Relaxed structures from a DFT study of a free-standing 1.23 nm thick (111) film of CoSi2 (Fm-3m); 12 atomic layers, both faces Si-terminated and cut 0.77 Å above the next Co layer, with 8.2 Cl atoms/nm² adsorbed in an ordered layer on the top face

They can include metastable forms, forms that only their symmetry keeps from distorting, and reference structures, such as a clean host or a free molecule. Many lattices were held, and may come from another functional.

A film (1 Cl, 4 Co and 8 Si atoms), relaxed in PBEsol:
13
Lattice="3.757 0 0 1.8785 3.2536 0 0 0 25.7" pbc="T T F"
Si 3.873 2.101 7.463
Co 1.994 1.016 8.126
Si 1.995 3.185 8.924
Si 2.002 1.012 10.411
Co 2.003 3.18 11.228
Si 3.883 2.095 11.998
Si 2.015 3.173 13.512
Co 3.895 2.088 14.324
Si 2.018 1.002 14.981
Si 3.925 2.07 16.644
Co 2.048 0.985 17.215
Si 2.049 3.153 17.968
Cl 2.067 3.144 20.029

A film (1 Cl, 4 Co and 8 Si atoms), relaxed in PBEsol:
13
Lattice="3.757 0 0 1.8785 3.2536 0 0 0 25.7" pbc="T T F"
Si 3.744 2.185 7.622
Co 1.863 1.099 8.274
Si 3.74 0.016 9.033
Si 1.857 1.113 10.564
Co 3.728 0.027 11.336
Si 3.724 2.195 12.079
Si 3.711 0.044 13.624
Co 3.706 2.213 14.403
Si 1.823 1.128 15.13
Si 3.685 2.211 16.647
Co 1.846 1.149 17.469
Si 3.705 0.054 17.94
Cl 1.021 0.67 19.697

A film (1 Cl, 4 Co and 8 Si atoms), relaxed in PBEsol:
13
Lattice="3.757 0 0 1.8785 3.2536 0 0 0 25.7" pbc="T T F"
Si 3.754 2.109 7.61
Co 1.875 1.027 8.263
Si 1.875 3.196 9.023
Si 1.875 1.016 10.555
Co 1.875 3.189 11.328
Si 3.754 2.107 12.072
Si 1.875 3.176 13.617
Co 3.754 2.093 14.397
Si 1.875 1.012 15.124
Si 3.754 2.11 16.641
Co 1.875 0.978 17.465
Si 1.875 3.17 17.936
Cl 1.875 1.935 19.694

A film (1 Cl, 4 Co and 8 Si atoms), relaxed in r2SCAN:
13
Lattice="3.757 0 0 1.8785 3.2536 0 0 0 25.7" pbc="T T F"
Si 3.754 2.109 7.578
Co 1.875 1.025 8.239
Si 1.875 3.193 9.02
Si 1.875 1.01 10.53
Co 1.875 3.18 11.319
Si 3.754 2.094 12.088
Si 1.875 3.16 13.608
Co 3.754 2.075 14.408
Si 1.875 0.994 15.133
Si 3.754 2.109 16.657
Co 1.875 0.984 17.462
Si 1.875 3.166 17.943
Cl 1.875 2.019 19.741

A film (1 Cl, 4 Co and 8 Si atoms), relaxed in PBEsol:
13
Lattice="3.757 0 0 1.8785 3.2536 0 0 0 25.7" pbc="T T F"
Si 3.769 2.173 7.563
Co 1.89 1.088 8.23
Si 0.012 0.004 9.03
Si 1.89 1.088 10.515
Co 0.012 0.004 11.336
Si 3.769 2.173 12.107
Si 0.012 0.004 13.621
Co 3.769 2.173 14.435
Si 1.89 1.088 15.095
Si 3.769 2.173 16.754
Co 1.89 1.088 17.328
Si 0.012 0.004 18.075
Cl 0.012 0.004 20.136

A film (1 Cl, 4 Co and 8 Si atoms), relaxed in r2SCAN:
13
Lattice="3.757 0 0 1.8785 3.2536 0 0 0 25.7" pbc="T T F"
Si 3.769 2.173 7.575
Co 1.89 1.088 8.231
Si 0.012 0.004 9.036
Si 1.89 1.088 10.522
Co 0.012 0.004 11.336
Si 3.769 2.173 12.112
Si 0.012 0.004 13.619
Co 3.769 2.173 14.438
Si 1.89 1.088 15.096
Si 3.769 2.173 16.759
Co 1.89 1.088 17.328
Si 0.012 0.004 18.059
Cl 0.012 0.004 20.116
